Relaxed structures from a DFT study of a Si vacancy near the interface of pseudomorphic Si0.75Ge0.25 on Si(001)

They can include metastable forms and reference structures, such as a clean host or a free molecule. Learned potentials proposed many of the starting structures, and made any amorphous part.

A periodic cell (Ge30Si209, charge -1, net moment 1 μB), relaxed in HSE06:
239
Lattice="12.174 0 0 0 12.174 0 0 0 32.9198" pbc="T T T"
Si 7.889 0.582 0.655
Si 11.545 1.846 0.667
Si 3.015 3.021 0.685
Si 6.647 4.269 0.651
Ge 10.308 5.469 0.677
Si 1.804 6.677 0.685
Si 5.441 7.917 0.681
Ge 9.09 9.125 0.68
Ge 0.607 10.298 0.668
Si 4.244 11.553 0.693
Si 2.386 4.842 2.038
Si 6.083 6.096 2.025
Ge 12.172 0.019 2.069
Si 3.642 1.208 2.061
Ge 7.292 2.433 2.055
Si 10.947 3.629 2.078
Si 9.728 7.303 2.096
Si 1.212 8.471 2.092
Si 4.838 9.729 2.07
Si 8.449 10.969 2.066
Si 5.454 1.789 3.445
Si 0.583 4.271 3.441
Ge 4.23 5.49 3.422
Si 7.89 6.7 3.415
Si 6.652 10.346 3.448
Si 1.851 0.605 3.455
Si 9.147 3.021 3.458
Si 11.561 7.887 3.46
Si 3.023 9.13 3.454
Ge 10.288 11.563 3.481
Si 6.079 -0.001 4.83
Ge 8.522 4.873 4.842
Si 12.167 6.073 4.846
Si 3.599 7.315 4.833
Si 7.282 8.508 4.776
Si 10.962 9.704 4.818
Si 2.458 10.972 4.817
Si 9.709 1.241 4.885
Ge 1.197 2.434 4.86
Ge 4.859 3.621 4.868
Si 7.878 0.64 6.219
Si 10.375 5.46 6.248
Si 1.813 6.678 6.221
Ge 5.471 7.88 6.202
Ge 9.125 9.073 6.197
Ge 0.611 10.366 6.219
Si 4.254 11.616 6.198
Si 11.524 1.823 6.269
Si 3.021 3.048 6.283
Si 6.7 4.25 6.261
Si 12.172 0.029 7.647
Si 3.655 1.226 7.623
Si 7.302 2.439 7.624
Si 10.956 3.65 7.643
Si 2.427 4.878 7.627
Si 6.078 6.05 7.629
Si 9.719 7.244 7.621
Si 1.206 8.497 7.584
Ge 4.881 9.787 7.602
Ge 8.538 10.976 7.614
Si 1.835 0.632 8.998
Si 5.477 1.857 8.989
Si 9.125 3.031 9.005
Si 0.614 4.266 9.01
Si 4.262 5.444 8.998
Si 7.904 6.648 8.984
Ge 11.554 7.916 9.01
Ge 3.005 9.145 9.009
Si 6.713 10.359 9.011
Si 10.377 11.577 9.033
Ge 6.126 0.033 10.394
Si 9.738 1.216 10.382
Si 1.262 2.456 10.373
Si 4.874 3.648 10.398
Si 8.49 4.846 10.368
Si 0.032 6.078 10.397
Ge 3.667 7.27 10.424
Ge 7.324 8.508 10.393
Si 10.96 9.767 10.425
Si 2.383 10.991 10.388
Si 7.963 0.637 11.812
Ge 11.6 1.801 11.764
Si 3.055 3.057 11.78
Si 6.696 4.261 11.775
Ge 10.326 5.514 11.753
Si 1.816 6.675 11.81
Si 5.511 7.877 11.817
Si 9.148 9.172 11.802
Si 0.616 10.347 11.787
Ge 4.231 11.582 11.785
Si 1.255 8.53 13.144
Si 3.628 1.247 13.178
Si 7.338 2.465 13.157
Ge 10.971 3.667 13.201
Si 2.461 4.869 13.171
Si 6.112 6.069 13.186
Si 9.711 7.348 13.164
Ge 4.9 9.718 13.213
Si 8.55 10.985 13.186
Si 0.027 12.139 13.187
Si 1.844 0.578 14.548
Ge 11.571 7.956 14.537
Ge 5.497 1.834 14.565
Si 9.11 3.089 14.573
Si 0.665 4.265 14.552
Si 4.277 5.486 14.552
Si 7.925 6.715 14.56
Si 3.035 9.111 14.579
Si 6.758 10.365 14.588
Si 10.377 11.573 14.557
Si 8.543 4.909 15.948
Si 3.679 7.303 15.937
Si 7.345 8.534 15.949
Si 2.453 10.948 15.932
Ge 9.751 1.248 15.959
Ge 1.249 2.425 15.953
Si 4.888 3.695 15.953
Ge 0.046 6.085 15.961
Si 10.973 9.783 15.958
Si 6.12 12.155 15.97
Si 3.093 3.067 17.337
Si 6.719 4.291 17.303
Si 10.361 5.488 17.343
Si 1.888 6.72 17.347
Si 5.504 7.93 17.298
Si 9.171 9.137 17.329
Si 0.632 10.367 17.315
Si 4.275 11.559 17.305
Si 7.926 0.594 17.357
Si 11.588 1.864 17.381
Si 0.021 0.008 18.694
Si 3.679 1.219 18.671
Si 7.328 2.458 18.663
Si 11.004 3.709 18.743
Si 2.466 4.887 18.702
Si 6.113 6.11 18.673
Si 9.804 7.326 18.711
Si 1.254 8.548 18.695
Si 4.883 9.742 18.68
Si 8.582 10.948 18.72
Si 1.846 0.619 20.036
Si 5.506 1.839 20.021
Si 9.151 3.056 20.037
Si 4.289 5.499 20.045
Si 7.951 6.708 20.024
Si 6.723 10.349 20.029
Si 0.661 4.361 20.129
Si 11.633 7.943 20.105
Si 3.066 9.151 20.071
Si 10.426 11.533 20.111
Si 6.112 0.011 21.373
Si 9.757 1.223 21.387
Si 1.235 2.454 21.384
Si 4.896 3.659 21.384
Si 8.564 4.889 21.393
Si 3.668 7.307 21.425
Si 7.362 8.533 21.383
Si 2.419 10.975 21.427
Si 11.122 9.743 21.544
Si 0.143 6.222 21.567
Si 7.925 0.609 22.737
Si 11.57 1.854 22.735
Si 3.065 3.035 22.733
Si 6.724 4.269 22.74
Si 5.526 7.916 22.711
Si 9.18 9.145 22.749
Si 4.279 11.572 22.709
Si 10.395 5.517 22.755
Si 1.982 6.909 23.049
Si 0.808 10.264 23.024
Si 4.726 9.681 24.03
Si 12.152 0.017 24.071
Si 3.636 1.2 24.087
Si 7.301 2.43 24.092
Si 10.96 3.669 24.098
Si 2.464 4.858 24.083
Si 6.083 6.085 24.091
Si 9.748 7.318 24.112
Si 8.463 10.938 24.095
Si 2.567 8.928 24.859
Si 1.789 0.605 25.443
Si 5.462 1.811 25.437
Si 9.125 3.04 25.446
Si 0.623 4.261 25.441
Si 6.58 10.306 25.411
Si 10.311 11.565 25.433
Si 4.262 5.451 25.457
Si 7.905 6.692 25.451
Si 11.564 7.923 25.465
Si 3.499 7.365 26.591
Si 2.334 10.786 26.574
Si 9.709 1.207 26.803
Si 1.202 2.432 26.805
Si 4.863 3.628 26.806
Si 8.5 4.859 26.803
Si 12.158 6.082 26.793
Si 7.244 8.512 26.783
Si 10.915 9.737 26.793
Si 6.032 12.138 26.78
Si 5.348 7.91 28.04
Si 4.147 11.474 28.033
Si 7.864 0.587 28.142
Si 1.82 6.694 28.114
Si 9.075 9.125 28.141
Si 0.591 10.337 28.107
Si 11.543 1.819 28.157
Si 3.027 3.031 28.157
Si 6.673 4.245 28.162
Si 10.324 5.465 28.151
Si 3.603 1.151 29.451
Si 7.268 2.41 29.513
Si 10.93 3.642 29.521
Si 2.416 4.872 29.494
Si 6.005 6.1 29.45
Si 9.699 7.297 29.493
Si 1.191 8.513 29.48
Si 4.817 9.715 29.452
Si 8.484 10.949 29.511
Si 12.162 12.154 29.491
Si 5.425 1.783 30.844
Si 7.844 6.696 30.823
Si 11.537 7.901 30.841
Si 3.019 9.112 30.849
Si 6.638 10.332 30.838
Si 1.801 0.592 30.862
Si 9.095 3.022 30.871
Si 0.595 4.26 30.862
Si 4.227 5.471 30.868
Si 10.329 11.559 30.851
Si 9.723 1.202 32.235
Si 1.201 2.428 32.223
Si 4.824 3.626 32.215
Si 8.45 4.864 32.191
Si 12.167 6.092 32.215
Si 3.621 7.296 32.237
Si 7.237 8.507 32.202
Si 10.93 9.725 32.191
Si 2.451 10.945 32.212
Si 6.054 12.151 32.224

A periodic cell (Ge60Si419, charge +2), relaxed in HSE06:
479
Lattice="12.174 12.174 0 -12.174 12.174 0 0 0 32.9198" pbc="T T T"
Si -0.61 1.855 0.692
Ge -1.834 5.478 0.71
Si 1.829 6.684 0.706
Si -6.705 7.927 0.708
Si 5.47 7.926 0.703
Ge -3.054 9.136 0.711
Ge 9.12 9.136 0.716
Ge 0.63 10.307 0.689
Si -7.903 11.566 0.717
Si 4.273 11.562 0.71
Si -4.259 12.777 0.68
Si 7.914 12.773 0.687
Si -0.611 14.028 0.691
Si -9.136 15.206 0.71
Si 3.037 15.205 0.71
Si -5.496 16.459 0.682
Si 6.679 16.462 0.689
Ge -1.832 17.647 0.717
Si 1.829 18.856 0.712
Ge 0.63 22.483 0.695
Si 6.106 6.108 2.049
Ge 0.012 0.028 2.09
Si -1.207 3.634 2.103
Si 2.406 4.851 2.058
Si -6.068 6.11 2.054
Si -2.424 7.31 2.119
Si 1.231 8.478 2.107
Si -7.317 9.739 2.088
Si 4.858 9.738 2.085
Si -3.704 10.982 2.083
Si 8.47 10.981 2.089
Ge 0.013 12.199 2.087
Si -8.514 13.391 2.08
Si 3.662 13.387 2.076
Ge -4.864 14.618 2.08
Ge 7.31 14.618 2.083
Si -1.205 15.805 2.106
Si 2.406 17.022 2.062
Si -2.423 19.483 2.122
Si 1.231 20.652 2.111
Ge 4.249 5.497 3.437
Si -4.263 6.711 3.437
Ge 4.249 17.67 3.439
Si -4.265 18.883 3.435
Si -3.01 3.03 3.478
Si 0.602 4.277 3.458
Si -0.592 7.894 3.476
Si -9.134 9.137 3.468
Si 3.04 9.136 3.465
Si -5.504 10.355 3.46
Si 6.668 10.353 3.462
Ge -1.87 11.569 3.497
Ge 10.304 11.569 3.5
Si -10.308 12.786 3.469
Si 1.867 12.784 3.466
Si -6.705 13.971 3.461
Si 5.468 13.97 3.461
Si -3.01 15.203 3.478
Si 0.603 16.449 3.461
Si -0.592 20.067 3.479
Si 3.61 7.32 4.84
Si -4.878 8.518 4.788
Si 7.294 8.516 4.788
Si -1.2 9.708 4.828
Si -9.706 10.976 4.825
Si 2.468 10.975 4.823
Si -6.086 12.178 4.839
Si 6.088 12.177 4.84
Si 3.61 19.494 4.842
Si -1.2 21.882 4.83
Ge 1.208 2.437 4.87
Ge -3.641 4.88 4.855
Si 0.005 6.078 4.856
Si -2.455 13.419 4.896
Si 9.719 13.42 4.897
Ge 1.21 14.607 4.87
Ge -7.305 15.8 4.878
Ge 4.869 15.799 4.879
Ge -3.641 17.053 4.854
Si 0.005 18.25 4.858
Si 1.822 6.682 6.225
Ge -6.693 7.884 6.206
Ge 5.479 7.884 6.206
Ge -3.039 9.078 6.203
Ge 0.62 10.369 6.223
Si -7.912 11.619 6.202
Si 4.261 11.618 6.201
Si -4.288 12.816 6.225
Si 7.885 12.816 6.225
Si 1.823 18.856 6.226
Ge -3.04 21.251 6.203
Ge 0.62 22.543 6.225
Si -0.641 1.827 6.274
Si 3.029 3.051 6.287
Si -1.789 5.464 6.254
Si -0.641 13.999 6.274
Si 3.03 15.223 6.288
Si -5.466 16.426 6.266
Si 6.708 16.427 6.266
Si -1.79 17.637 6.254
Si -0.001 0.03 7.646
Si -1.216 3.652 7.642
Si 2.428 4.879 7.626
Si -2.452 7.246 7.621
Si 1.208 8.498 7.583
Ge -7.292 9.788 7.6
Ge 4.881 9.787 7.6
Ge -3.633 10.976 7.614
Ge 8.539 10.976 7.614
Si 0 12.203 7.646
Si -8.518 13.4 7.622
Si 3.656 13.399 7.622
Si -4.871 14.614 7.622
Si 7.303 14.614 7.623
Si -1.216 15.824 7.642
Si 2.429 17.052 7.626
Si -6.095 18.225 7.627
Si 6.081 18.226 7.627
Si -2.453 19.42 7.62
Si 1.208 20.672 7.583
Si 0.614 4.267 9.004
Si 4.261 5.444 8.991
Si -4.27 6.647 8.977
Ge -0.619 7.916 9.006
Ge 3.005 9.144 9.004
Si -5.462 10.356 9.004
Si 6.711 10.355 9.005
Si -1.797 11.575 9.027
Si 10.376 11.576 9.027
Si -10.341 12.806 8.992
Si 1.834 12.805 8.992
Si -6.698 14.03 8.982
Si 5.476 14.029 8.982
Si -3.049 15.203 8.999
Si 9.125 15.204 8.999
Si 0.615 16.44 9.004
Si 4.262 17.617 8.991
Si -4.271 18.82 8.976
Ge -0.62 20.089 9.004
Ge 3.005 21.318 9.002
Si 1.254 2.455 10.361
Si -3.689 4.842 10.356
Si 0.027 6.076 10.388
Ge 3.659 7.267 10.412
Ge -4.857 8.503 10.38
Ge 7.314 8.501 10.38
Si -1.221 9.763 10.415
Si -9.799 10.988 10.374
Si 2.374 10.988 10.377
Ge -6.055 12.203 10.379
Ge 6.117 12.203 10.38
Si -2.442 13.386 10.37
Si 9.73 13.387 10.37
Si 1.256 14.628 10.361
Si -7.308 15.819 10.384
Si 4.867 15.818 10.384
Si -3.69 17.016 10.355
Si 0.027 18.249 10.386
Ge 3.66 19.442 10.41
Si -1.222 21.937 10.413
Ge -0.585 1.797 11.748
Ge -1.856 5.509 11.738
Ge -0.582 13.97 11.746
Ge -1.856 17.683 11.735
Si 3.044 3.056 11.761
Si 1.808 6.672 11.798
Si -6.674 7.871 11.797
Si 5.498 7.87 11.801
Si -3.036 9.163 11.785
Si 9.136 9.162 11.781
Si 0.607 10.342 11.773
Ge -7.954 11.579 11.762
Ge 4.22 11.579 11.766
Si -4.221 12.803 11.791
Si 7.952 12.804 11.791
Si 3.047 15.229 11.762
Si -5.488 16.43 11.756
Si 6.687 16.43 11.756
Si 1.809 18.846 11.795
Si 0.607 22.516 11.77
Si -2.478 7.338 13.144
Si 1.24 8.524 13.127
Si -8.564 13.416 13.148
Si -4.852 14.629 13.128
Si 7.322 14.629 13.13
Si -2.481 19.512 13.141
Si 1.24 20.698 13.123
Ge -1.22 3.66 13.182
Si 2.448 4.863 13.153
Ge -7.293 9.712 13.184
Ge 4.878 9.712 13.187
Si -3.643 10.974 13.159
Si 8.528 10.972 13.155
Si 0.011 12.134 13.167
Si 3.611 13.416 13.154
Ge -1.219 15.833 13.176
Si 2.449 17.038 13.15
Si -6.08 18.232 13.164
Si 6.097 18.234 13.161
Si 0.01 24.307 13.164
Si 0.648 4.256 14.527
Si 4.261 5.474 14.534
Si -4.269 6.702 14.53
Ge -0.62 7.947 14.514
Si -1.818 11.559 14.525
Si 10.352 11.556 14.518
Si -10.346 12.745 14.518
Si 1.828 12.746 14.523
Ge -6.698 14.004 14.527
Ge 5.479 14.004 14.534
Si -3.082 15.25 14.54
Si 9.088 15.25 14.546
Si 0.649 16.431 14.522
Si 4.264 17.65 14.527
Si -4.27 18.877 14.53
Ge -0.621 20.121 14.508
Si 3.018 9.104 14.557
Si -5.441 10.358 14.554
Si 6.732 10.36 14.554
Si 3.019 21.278 14.551
Ge 1.232 2.413 15.922
Si -3.666 4.892 15.917
Ge 0.019 6.072 15.932
Si 3.656 7.293 15.91
Si -4.858 8.523 15.904
Si 7.31 8.524 15.905
Si -1.227 9.773 15.928
Si -9.741 10.941 15.899
Si 2.431 10.942 15.905
Si 6.088 12.15 15.932
Si -6.088 12.153 15.923
Ge -2.455 13.402 15.917
Ge 9.717 13.393 15.914
Ge 1.229 14.593 15.922
Si -7.304 15.85 15.928
Si 4.872 15.858 15.927
Si -3.665 17.064 15.908
Ge 0.017 18.247 15.926
Si 3.66 19.467 15.904
Si -1.231 21.946 15.922
Si -0.618 1.828 17.317
Si -1.849 5.464 17.297
Si 1.863 6.701 17.312
Si -6.69 7.916 17.262
Si 5.481 7.92 17.265
Si -3.043 9.129 17.28
Si 9.128 9.132 17.277
Si 0.608 10.359 17.28
Si -7.922 11.554 17.269
Si 4.251 11.556 17.274
Si -4.295 12.769 17.306
Si 7.885 12.768 17.316
Si -0.613 14.01 17.325
Si -9.102 15.22 17.31
Si 3.077 15.228 17.303
Si -5.478 16.45 17.279
Si 6.69 16.45 17.29
Si -1.85 17.64 17.293
Si 1.864 18.875 17.301
Si 0.607 22.532 17.269
Si 6.084 6.098 18.639
Si -2.432 7.304 18.644
Si 1.222 8.532 18.646
Si -7.297 9.737 18.63
Si 4.864 9.737 18.639
Si -3.657 10.947 18.65
Si 3.66 13.389 18.646
Si -4.878 14.616 18.641
Si -2.445 19.478 18.636
Si 1.222 20.706 18.632
Si -1.225 3.65 18.665
Si 2.446 4.866 18.664
Si -6.091 6.107 18.653
Si 8.519 10.938 18.664
Si -0.001 12.175 18.657
Si -8.509 13.374 18.653
Si 7.296 14.616 18.65
Si -1.23 15.84 18.672
Si 2.442 17.051 18.663
Si 0.003 24.338 18.655
Si 0.609 4.263 20.012
Si 4.269 5.486 20.015
Si -4.257 6.697 20.007
Si -0.605 7.91 20.003
Si -9.127 9.136 19.987
Si 3.044 9.139 20.01
Si -5.481 10.341 20.007
Si 6.684 10.347 20.01
Si -1.83 11.557 20.009
Si 10.359 11.564 20.02
Si -10.357 12.781 20.016
Si 1.83 12.788 20.007
Si -6.693 14.003 20.012
Si 5.476 14.002 20.012
Si -3.055 15.211 20.014
Si 9.125 15.212 20.015
Si 0.621 16.444 20.022
Si 4.255 17.653 20.025
Si -4.266 18.876 20.004
Si -0.607 20.086 19.981
Si 1.223 2.433 21.373
Si -3.651 4.868 21.369
Si 0.004 6.087 21.371
Si 3.65 7.311 21.369
Si -4.862 8.521 21.366
Si 7.29 8.521 21.366
Si -1.217 9.733 21.367
Si -9.711 10.934 21.381
Si 2.434 10.965 21.371
Si -6.076 12.175 21.361
Si 6.084 12.177 21.371
Si -2.439 13.384 21.367
Si 9.735 13.381 21.377
Si 1.211 14.614 21.374
Si -7.302 15.83 21.369
Si 4.872 15.833 21.378
Si -3.666 17.044 21.36
Si -0.023 18.293 21.383
Si 3.653 19.518 21.384
Si -1.219 21.873 21.382
Si -0.603 1.811 22.718
Si 3.047 3.054 22.729
Si -1.82 5.466 22.725
Si 1.827 6.701 22.73
Si -6.68 7.905 22.73
Si 5.472 7.922 22.732
Si -3.04 9.121 22.73
Si 9.112 9.137 22.728
Si 0.607 10.347 22.727
Si -7.901 11.585 22.728
Si 4.255 11.581 22.729
Si -4.26 12.777 22.732
Si 7.908 12.781 22.732
Si -0.615 13.993 22.727
Si 3.035 15.236 22.72
Si -5.479 16.436 22.732
Si 6.702 16.432 22.732
Si -1.838 17.637 22.724
Si 1.835 18.845 22.708
Si 0.6 22.557 22.701
Si -1.209 3.64 24.095
Si 2.442 4.878 24.089
Si -6.08 6.082 24.091
Si 6.097 6.096 24.084
Si -2.429 7.293 24.089
Si 1.216 8.525 24.089
Si -7.323 9.734 24.056
Si 4.863 9.751 24.09
Si -3.664 10.945 24.085
Si 8.514 10.96 24.093
Si -0.01 12.169 24.088
Si -8.518 13.403 24.088
Si 3.641 13.408 24.096
Si -4.869 14.606 24.086
Si 7.305 14.607 24.093
Si -1.223 15.818 24.087
Si 2.425 17.066 24.122
Si -2.419 19.483 24.056
Si 0.006 24.33 24.122
Si -3.042 3.042 25.45
Si 0.615 4.268 25.449
Si -4.254 6.689 25.449
Si -0.608 7.912 25.449
Si 3.041 9.135 25.448
Si 1.817 12.781 25.448
Si -6.694 14.005 25.448
Si 5.476 13.999 25.448
Si -3.046 15.21 25.449
Si 4.271 5.485 25.45
Si -9.102 9.143 25.469
Si -5.493 10.34 25.46
Si 6.688 10.351 25.451
Si -1.838 11.559 25.453
Si 10.332 11.576 25.454
Si -10.341 12.804 25.451
Si 0.599 16.419 25.451
Si 4.275 17.642 25.451
Si -4.248 18.874 25.459
Si -0.648 20.074 25.478
Si 1.217 2.449 26.817
Si -3.652 4.864 26.812
Si 0 6.089 26.812
Si 3.654 7.309 26.803
Si -4.872 8.514 26.803
Si 7.309 8.526 26.803
Si -1.221 9.736 26.809
Si -9.776 10.962 26.793
Si 2.432 10.959 26.809
Si -6.096 12.174 26.803
Si 6.081 12.175 26.812
Si -2.439 13.387 26.812
Si 9.737 13.402 26.822
Si 1.217 14.601 26.817
Si -7.301 15.83 26.806
Si 4.87 15.816 26.816
Si -3.65 17.039 26.804
Si 0.033 18.258 26.799
Si 3.621 19.456 26.791
Si -1.19 21.938 26.799
Si -0.606 1.834 28.176
Si 3.049 3.05 28.169
Si -1.827 5.475 28.17
Si 1.83 6.699 28.166
Si -6.702 7.922 28.153
Si 5.48 7.91 28.163
Si -3.047 9.132 28.17
Si 0.607 10.349 28.167
Si -7.912 11.552 28.161
Si 4.255 11.567 28.171
Si -4.268 12.779 28.169
Si 7.906 12.785 28.17
Si -0.612 13.999 28.173
Si 3.043 15.215 28.172
Si -5.48 16.434 28.17
Si 6.694 16.429 28.171
Si -1.834 17.662 28.161
Si 1.827 18.87 28.189
Si -3.039 21.294 28.162
Si 0.611 22.526 28.189
Si 0.003 0.012 29.537
Si -1.218 3.657 29.541
Si 2.438 4.876 29.528
Si 6.081 6.086 29.525
Si -2.444 7.3 29.523
Si 1.221 8.525 29.526
Si -7.311 9.732 29.522
Si 4.874 9.736 29.52
Si -3.657 10.957 29.53
Si 8.532 10.963 29.523
Si 0.003 12.173 29.528
Si -8.531 13.39 29.522
Si 3.651 13.392 29.536
Si -4.876 14.605 29.528
Si 7.298 14.605 29.537
Si -1.21 15.832 29.528
Si 2.438 17.037 29.536
Si 6.065 18.255 29.517
Si -2.433 19.478 29.526
Si 1.221 20.699 29.541
Si 0.618 4.267 30.891
Si 4.257 5.481 30.896
Si -4.28 6.702 30.874
Si -0.611 7.909 30.874
Si -9.12 9.125 30.897
Si 3.055 9.124 30.886
Si -5.485 10.349 30.886
Si 6.697 10.345 30.879
Si -1.825 11.573 30.883
Si 10.351 11.575 30.889
Si -10.344 12.785 30.897
Si 1.826 12.782 30.894
Si -6.702 13.995 30.892
Si 5.473 14 30.903
Si -3.05 15.219 30.883
Si 9.124 15.215 30.893
Si 0.614 16.438 30.895
Si 4.255 17.653 30.902
Si -4.272 18.871 30.881
Si -0.61 20.082 30.886
Si -3.687 4.869 32.231
Si 0.018 6.1 32.242
Si -4.904 8.514 32.239
Si 7.277 8.516 32.239
Si -1.222 9.735 32.217
Si -9.7 10.962 32.243
Si 2.476 10.959 32.237
Si -3.678 17.041 32.233
Si 0.019 18.27 32.249
Si -1.221 21.912 32.224
Si 1.22 2.441 32.255
Si 3.65 7.305 32.264
Si -6.091 12.17 32.255
Si 6.092 12.168 32.253
Si -2.43 13.396 32.252
Si 9.741 13.395 32.261
Si 1.219 14.609 32.255
Si -7.32 15.824 32.256
Si 4.856 15.825 32.265
Si 3.649 19.476 32.271
